Relaxed structures from a DFT study of interstitial O in Ga2O3 (C2/m)

They can include metastable forms, forms that only their symmetry keeps from distorting, and reference structures, such as a clean host or a free molecule. Many lattices were held, and may come from another functional. Learned potentials proposed many of the starting structures, and made any amorphous part.

A supercell with the defect (68 Ga and 103 O atoms, charge -1, net moment 1 μB), relaxed in HSE06:
171
Lattice="-3.3507 -4.5598 -11.2842 -1.3888 -12.1593 5.641 -10.8679 6.0797 -5.6454" pbc="T T T"
Ga -13.514 1.542 -15.265
O -13.073 -4.542 -13.509
O -13.076 -1.519 -13.501
O -13.098 1.513 -13.476
Ga -10.146 -3.031 -12.982
Ga -10.173 0.001 -12.955
O -9.17 -1.511 -12.668
Ga -13.369 -6.085 -12.362
Ga -13.408 -3.04 -12.342
Ga -13.425 -0.014 -12.342
O -11.492 -6.053 -11.76
O -11.498 -3.005 -11.694
O -11.52 0.005 -11.658
O -5.367 -4.545 -11.631
O -13.516 -7.606 -10.992
O -7.448 -6.073 -10.911
O -13.522 -4.553 -10.917
O -7.376 -2.991 -10.93
O -13.568 -1.516 -10.931
Ga -11.664 -10.656 -10.266
Ga -11.638 -7.608 -10.28
Ga -11.581 -4.487 -10.347
Ga -5.565 -6.07 -10.231
Ga -5.472 -3.011 -10.233
Ga -11.663 -1.496 -10.247
Ga -11.68 1.529 -10.247
O -9.654 -4.461 -10.065
O -9.704 -7.665 -10.026
O -3.646 -6.06 -9.909
O -9.743 -1.489 -9.93
O -9.77 1.534 -9.927
Ga -8.753 -9.155 -9.632
Ga -8.877 -6.069 -9.648
Ga -8.708 -2.983 -9.638
Ga -8.764 0.03 -9.637
O -11.444 -5.992 -9.252
O -12.024 -12.167 -9.087
O -11.98 -9.156 -9.128
O -5.894 -7.604 -9.083
O -5.88 -4.541 -9.091
O -11.99 -3.023 -9.113
O -5.841 -1.508 -9.066
O -12.012 0.009 -9.088
O -12.015 3.032 -9.081
O -13.24 -6.836 -8.474
O -8.318 -12.153 -7.85
O -8.336 -9.123 -7.851
O -8.379 -6.083 -7.878
O -8.34 -3.05 -7.853
O -8.327 0.014 -7.861
Ga -11.712 -6.131 -7.397
Ga -5.428 -10.648 -7.311
Ga -11.61 -9.119 -7.333
Ga -5.456 -7.62 -7.307
Ga -5.512 -4.608 -7.306
Ga -11.573 -3.053 -7.325
Ga -5.343 -1.521 -7.296
Ga -11.557 -0.009 -7.315
Ga -11.572 3.04 -7.309
O -4.42 -12.151 -7.031
O -10.592 -10.631 -7.021
O -4.45 -9.124 -7.016
O -10.631 -7.604 -7.025
O -4.476 -6.101 -7.013
O -10.658 -4.603 -7.014
O -10.575 -1.53 -7.035
O -10.583 1.52 -7.022
O -10.583 4.556 -7.016
O -4.567 -3.129 -6.878
Ga -8.634 -13.669 -6.686
Ga -8.673 -10.636 -6.686
Ga -8.724 -7.596 -6.71
Ga -8.748 -4.579 -6.71
Ga -8.655 -1.52 -6.713
Ga -8.678 1.529 -6.699
Ga -2.638 -3.103 -6.597
O -6.738 -13.652 -6.01
O -6.766 -10.632 -6.015
O -12.955 -9.117 -6.031
O -6.803 -7.604 -6.022
O -12.961 -6.064 -5.956
O -6.844 -4.6 -6.015
O -6.772 -1.517 -6.033
O -6.803 1.547 -6.012
O -8.806 -12.146 -5.281
O -8.842 -9.118 -5.288
O -8.871 -6.098 -5.292
O -2.723 -4.585 -5.251
O -8.853 -3.045 -5.312
O -8.838 0.006 -5.303
O -8.844 3.052 -5.288
O -2.728 -1.536 -5.183
Ga -6.885 -12.153 -4.593
Ga -6.935 -9.114 -4.616
Ga -13.108 -7.584 -4.586
Ga -6.975 -6.08 -4.617
Ga -6.958 -3.043 -4.639
Ga -6.943 -0.003 -4.633
Ga -6.952 3.038 -4.604
O -4.951 -15.147 -4.288
O -4.978 -12.146 -4.277
O -5.016 -9.119 -4.282
O -11.189 -7.599 -4.272
O -5.05 -6.08 -4.276
O -11.176 -4.55 -4.274
O -11.154 -1.507 -4.289
O -11.154 1.53 -4.283
O -5.062 -3.04 -4.221
O -5.051 -0.002 -4.233
Ga -3.998 -10.631 -3.969
Ga -10.181 -9.102 -3.992
Ga -4.047 -7.592 -3.989
Ga -10.206 -6.077 -3.995
Ga -4.074 -4.56 -3.962
Ga -10.179 -3.036 -4.009
Ga -10.165 0.009 -3.996
Ga -10.181 3.058 -3.991
Ga -3.897 -13.618 -3.906
Ga -4.07 -1.522 -3.926
O -7.273 -10.626 -3.452
O -7.291 -7.597 -3.453
O -7.303 -4.558 -3.46
O -7.307 -1.519 -3.486
O -7.298 1.518 -3.456
O -9.705 -3.043 -2.251
O -3.628 -10.594 -2.174
O -9.721 -9.112 -2.217
O -3.585 -7.582 -2.216
O -9.723 -6.083 -2.225
O -3.571 -4.549 -2.204
O -3.563 -1.511 -2.173
O -3.566 1.528 -2.199
O -4.166 -13.758 -2.05
Ga -6.856 -10.594 -1.671
Ga -6.833 -7.568 -1.68
Ga -6.817 -4.541 -1.695
Ga -6.8 -1.508 -1.734
O -5.858 -9.083 -1.371
O -5.829 -6.06 -1.396
O -11.95 -4.56 -1.39
O -5.818 -3.028 -1.426
O -5.807 0.01 -1.439
O -5.905 -12.085 -1.276
Ga -10.064 -7.59 -1.053
Ga -3.917 -6.068 -1.056
Ga -10.04 -4.551 -1.067
Ga -3.972 -12.141 -1.022
Ga -3.944 -9.093 -1.037
Ga -3.927 -3.028 -1.026
Ga -3.912 0.013 -1.021
O -2.043 -9.1 -0.371
O -8.167 -7.595 -0.378
O -2.026 -6.082 -0.372
O -8.148 -4.577 -0.404
O -2.031 -3.036 -0.357
O -4.11 -10.614 0.385
O -4.091 -7.595 0.359
O -10.215 -6.09 0.352
O -4.067 -4.577 0.352
Ga -2.218 -10.639 1.048
Ga -2.194 -7.6 1.035
Ga -2.191 -4.559 1.039
O -6.429 -9.13 1.377
O -6.4 -6.107 1.352
Ga -5.441 -10.649 1.677
Ga -5.425 -7.622 1.661
O -2.553 -12.146 2.232
O -2.534 -9.106 2.206
O -2.537 -6.078 2.199
Ga -2.079 -12.154 3.99
Ga -2.052 -9.113 3.977
